Relaxed surfaces of MoTi2Fe6 (P-3m1)

Miller indices refer to the conventional cell with roughly a = 4.2 Å, c = 7.7 Å. A slab's termination, or an adsorbate's site, needn't be the most stable one. Unless it was free, the lattice is the bulk crystal's, which may come from another functional.

A (0001) slab (12 Fe, 2 Mo and 4 Ti atoms, net moment 21.7 μB), relaxed in r2SCAN with the first 8 atoms held:
18
Lattice="4.1558 0 0 -2.0779 3.599 0 0 0 29.3296" pbc="T T F"
Fe 2.078 1.2 11.583
Mo 0 0 12.449
Fe 0 2.399 13.315
Ti 2.078 1.2 14.233
Fe 0 0 15.096
Fe 0 2.399 15.843
Fe 2.078 1.2 16.801
Fe 0 0 17.549
Fe 0 0 7.542
Fe 0 2.399 8.234
Fe 2.078 1.2 8.928
Fe 0 0 9.813
Ti 0 2.399 10.67
Ti 0 2.399 18.417
Fe 2.078 1.2 19.356
Mo 0 0 20.243
Fe 0 2.399 20.935
Ti 2.078 1.2 21.841

A (01-13) slab (30 Fe, 5 Mo and 10 Ti atoms, net moment 54.7 μB), relaxed in r2SCAN:
45
Lattice="4.1558 0 0 -2.0779 13.2884 0 0 0 23.1975" pbc="T T F"
Ti 0 2.976 7.223
Ti 2.078 10.249 7.343
Fe 2.078 1.385 7.448
Fe 2.078 4.503 7.423
Fe 2.078 7.39 7.418
Mo 2.078 13.23 7.398
Fe 0 5.913 7.503
Fe 0 11.763 7.489
Fe 0 8.74 7.602
Fe 0 1.42 9.42
Mo 2.078 2.917 9.427
Fe 0 4.379 9.453
Ti 2.078 5.921 9.479
Fe 0 7.387 9.531
Fe 2.078 8.829 9.549
Fe 0 10.321 9.494
Fe 2.078 11.713 9.501
Ti 0 13.2 9.554
Fe 2.078 1.366 11.634
Ti 0 2.842 11.602
Fe 2.078 4.35 11.574
Mo 0 5.849 11.599
Fe 2.078 7.347 11.623
Ti 0 8.855 11.595
Fe 2.078 10.331 11.563
Fe 0 11.734 11.645
Fe 2.078 13.252 11.553
Fe 2.078 2.868 13.648
Ti 2.078 11.786 13.644
Fe 0 1.376 13.704
Fe 0 4.31 13.667
Ti 2.078 5.776 13.719
Fe 0 7.318 13.745
Fe 0 13.273 13.696
Mo 2.078 8.78 13.771
Fe 0 10.277 13.777
Fe 0 2.957 15.596
Fe 0 5.784 15.694
Fe 2.078 10.312 15.75
Fe 2.078 13.222 15.708
Fe 2.078 4.307 15.779
Fe 2.078 7.194 15.775
Mo 0 11.756 15.799
Ti 2.078 1.448 15.855
Ti 0 8.721 15.974

A (11-20) slab (30 Fe, 5 Mo and 10 Ti atoms, net moment 55.2 μB), relaxed in r2SCAN:
45
Lattice="7.198 0 0 0 7.7463 0 0 0 23.0116" pbc="T T F"
Ti 4.745 1.783 7.239
Ti 2.453 5.963 7.239
Mo 0 0 7.34
Fe 2.333 0.874 7.404
Fe 0.002 2.637 7.371
Fe 7.196 5.109 7.371
Fe 4.865 6.872 7.404
Fe 2.394 3.383 7.461
Fe 4.804 4.363 7.461
Mo 3.599 0 9.395
Fe 5.994 0.877 9.366
Ti 1.195 1.774 9.443
Fe 3.63 2.635 9.41
Fe 6.006 3.39 9.431
Fe 1.192 4.357 9.431
Fe 3.568 5.112 9.41
Ti 6.003 5.972 9.443
Fe 1.204 6.869 9.366
Mo 0 0 11.506
Fe 2.397 0.866 11.506
Ti 4.799 1.77 11.506
Fe 7.195 2.649 11.506
Fe 2.406 3.403 11.506
Fe 4.792 4.343 11.506
Fe 0.003 5.097 11.506
Ti 2.399 5.977 11.506
Fe 4.801 6.88 11.506
Mo 3.599 0 13.617
Fe 5.994 0.877 13.645
Ti 1.195 1.774 13.569
Fe 3.63 2.635 13.602
Fe 6.006 3.39 13.581
Fe 1.192 4.357 13.581
Fe 3.568 5.112 13.602
Ti 6.003 5.972 13.569
Fe 1.204 6.869 13.645
Fe 2.333 0.874 15.607
Fe 0.002 2.637 15.641
Fe 2.394 3.383 15.551
Fe 4.804 4.363 15.551
Fe 7.196 5.109 15.641
Fe 4.865 6.872 15.607
Mo 0 0 15.671
Ti 4.745 1.783 15.773
Ti 2.453 5.963 15.773

A (10-10) slab (18 Fe, 3 Mo and 6 Ti atoms, net moment 34.1 μB), relaxed in r2SCAN:
27
Lattice="4.1558 0 0 0 7.7463 0 0 0 24.2974" pbc="T T F"
Ti 0 1.7 7.328
Fe 0 4.236 7.522
Fe 0 6.746 7.474
Fe 2.078 2.634 8.485
Fe 2.078 5.115 8.5
Mo 2.078 7.71 8.501
Fe 0 0.897 9.696
Fe 0 3.386 9.764
Ti 0 5.967 9.752
Ti 2.078 1.765 10.94
Fe 2.078 6.879 10.929
Fe 2.078 4.34 10.964
Mo 0 0 12.149
Fe 0 2.649 12.142
Fe 0 5.097 12.155
Fe 2.078 3.407 13.333
Fe 2.078 0.867 13.369
Ti 2.078 5.981 13.357
Ti 0 1.779 14.545
Fe 0 4.36 14.533
Fe 0 6.849 14.601
Mo 2.078 0.036 15.796
Fe 2.078 2.631 15.797
Fe 2.078 5.112 15.812
Fe 0 1 16.823
Fe 0 3.51 16.776
Ti 0 6.046 16.97
